Relaxed point defects in PbSrGaTaO6 (R3)

Each is one defect in a periodic cell, named by the atoms that it adds and removes. Nearby atoms may have rearranged, and its site needn't be the most stable one. Unless it was free, the lattice is the bulk crystal's, which may come from another functional.

Zn in place of one Ga atom (Ga5O36Pb6Sr6Ta6Zn, charge -1), loosely relaxed in r2SCAN:
60
Lattice="0 3.234 9.1197 0 9.7021 0 -8.4023 4.8511 0" pbc="T T T"
Ga -2.8 4.846 0.032
Ga -5.602 9.701 0.039
Zn -0.002 9.7 0.037
O -1.481 3.888 1.167
O -4.267 4.204 1.196
Sr -5.611 6.443 1.165
O -8.17 6.534 1.215
O -2.606 6.464 1.168
Sr -0.005 6.493 1.163
O -4.31 8.71 1.173
O -7.087 9.1 1.211
O -1.541 9.053 1.234
O -5.364 11.302 1.186
Sr -2.774 11.315 1.17
O -7.035 13.522 1.18
Ta -8.396 8.104 2.33
Ta -2.818 8.075 2.317
Ta -5.588 12.922 2.318
O -1.321 2.276 3.449
O -4.144 7.104 3.447
Pb -0.008 9.702 3.405
O -5.795 4.847 3.45
Pb -2.803 4.85 3.459
O -0.194 4.871 3.48
O -1.335 7.418 3.467
O -6.93 7.452 3.5
Pb -5.596 9.697 3.451
O -3.009 9.685 3.472
O -6.908 11.964 3.452
O -4.103 12.275 3.483
Ga -5.61 6.466 4.597
Ga -0.001 6.467 4.599
Ga -2.793 11.316 4.597
O -4.305 5.496 5.71
O -1.499 5.836 5.744
O -5.386 8.099 5.723
Sr -2.801 8.083 5.734
O -1.479 10.322 5.696
O -7.074 10.354 5.727
O -8.2 12.919 5.709
Sr -5.602 12.935 5.737
O -2.595 12.938 5.74
O -7.083 15.52 5.746
Sr -8.399 8.082 5.781
O -4.261 10.697 5.752
Ta -2.82 4.86 6.869
Ta -5.581 9.712 6.869
Ta -0.003 9.678 6.86
O -1.363 4.26 8.004
Pb -5.647 6.487 8.03
O -3.018 6.48 8.006
O -1.321 8.706 7.989
O -6.859 8.751 7.965
O -4.099 9.058 8.022
Pb -8.4 11.27 8.035
O -5.782 11.32 8.025
Pb -2.772 11.33 8.018
O -0.22 11.256 7.971
O -4.129 13.588 8.003
O -6.921 13.886 8.022

Zn in place of one Ga atom (Ga5O36Pb6Sr6Ta6Zn, charge +1), loosely relaxed in r2SCAN:
60
Lattice="0 3.234 9.1197 0 9.7021 0 -8.4023 4.8511 0" pbc="T T T"
Zn -0.017 0.018 0.021
Ga -2.858 4.866 0.051
Ga -5.577 9.706 0.058
O -6.853 13.395 0.891
O -1.462 3.852 1.059
O -4.249 8.706 1.128
O -8.095 6.517 1.195
Sr -5.588 6.467 1.178
O -2.531 6.478 1.173
Sr -0.001 6.496 1.199
O -7.056 9.134 1.246
O -5.24 11.291 1.227
Sr -2.758 11.301 1.168
O -4.214 4.282 1.332
O -1.449 9.054 1.311
Ta -8.4 8.104 2.3
Ta -2.798 8.077 2.335
Ta -5.543 12.905 2.334
O -1.354 2.277 3.383
O -5.908 4.844 3.424
Pb -2.807 4.89 3.403
O -4.168 7.1 3.384
Pb -5.604 9.672 3.399
Pb -0.036 9.732 3.365
O -6.967 11.993 3.371
O -0.231 4.87 3.476
O -6.975 7.463 3.543
O -3.038 9.696 3.482
O -1.368 7.441 3.555
O -4.135 12.316 3.555
Ga -5.597 6.482 4.574
Ga -0.005 6.488 4.613
Ga -2.785 11.339 4.575
O -4.268 5.456 5.604
O -1.382 10.354 5.613
Sr -8.366 8.115 5.715
Sr -2.815 8.088 5.702
O -5.285 8.156 5.661
O -7.08 10.354 5.748
O -8.101 12.986 5.747
Sr -5.609 12.955 5.72
O -2.517 12.96 5.742
O -4.216 10.741 5.794
O -1.502 5.923 5.878
O -6.918 15.661 5.991
Ta -2.86 4.812 6.819
Ta -5.516 9.733 6.821
Ta -0.085 9.707 6.869
O -6.743 8.478 7.872
O -1.347 8.665 7.92
O -4.162 13.512 7.923
Pb -0.004 6.418 8.008
Pb -5.818 6.458 8.024
O -3.549 6.489 8.021
O -5.874 11.291 8.043
O -0.309 11.28 7.979
O -1.441 4.403 8.102
O -4.083 9.161 8.063
Pb -2.816 11.355 8.106
O -6.822 14.135 8.132

Zn in place of one Ga atom (Ga5O36Pb6Sr6Ta6Zn, atomic moments summing to 0.9 μB), loosely relaxed in r2SCAN:
60
Lattice="0 3.234 9.1197 0 9.7021 0 -8.4023 4.8511 0" pbc="T T T"
Ga -2.815 4.865 0.035
Ga -5.591 9.708 0.041
Zn -0.009 9.71 0.034
O -1.463 3.888 1.123
O -4.284 8.713 1.149
O -6.97 13.484 1.077
O -8.128 6.536 1.203
Sr -5.609 6.455 1.167
O -2.574 6.48 1.17
Sr -0.009 6.504 1.175
O -7.062 9.127 1.237
O -5.305 11.308 1.188
Sr -2.764 11.323 1.158
O -4.241 4.248 1.252
O -1.507 9.067 1.279
Ta -8.397 8.114 2.314
Ta -2.809 8.086 2.326
Ta -5.572 12.922 2.322
O -1.329 2.275 3.416
O -5.852 4.855 3.443
Pb -2.799 4.871 3.418
O -4.162 7.101 3.416
Pb -5.596 9.693 3.413
Pb -0.022 9.718 3.379
O -6.933 11.97 3.416
O -0.216 4.869 3.486
O -1.351 7.433 3.508
O -6.944 7.466 3.519
O -3.04 9.697 3.479
O -4.114 12.307 3.516
Ga -5.609 6.477 4.593
Ga 0 6.477 4.601
Ga -2.788 11.336 4.582
O -4.292 5.491 5.672
O -5.335 8.129 5.703
Sr -2.804 8.085 5.721
O -1.449 10.339 5.653
O -7.072 10.361 5.738
O -8.154 12.948 5.719
Sr -5.619 12.959 5.723
O -2.556 12.955 5.738
O -1.489 5.881 5.8
Sr -8.386 8.101 5.752
O -4.239 10.737 5.775
O -7.032 15.58 5.833
Ta -2.829 4.847 6.841
Ta -5.543 9.735 6.84
Ta -0.04 9.705 6.848
O -6.81 8.63 7.926
Pb -0.002 6.429 8.009
Pb -5.712 6.484 8.03
O -3.187 6.5 8.017
O -1.33 8.695 7.95
O -4.092 9.118 8.041
O -5.842 11.311 8.035
O -0.268 11.269 7.976
O -4.143 13.56 7.96
O -1.387 4.332 8.052
Pb -2.787 11.345 8.064
O -6.892 13.988 8.07
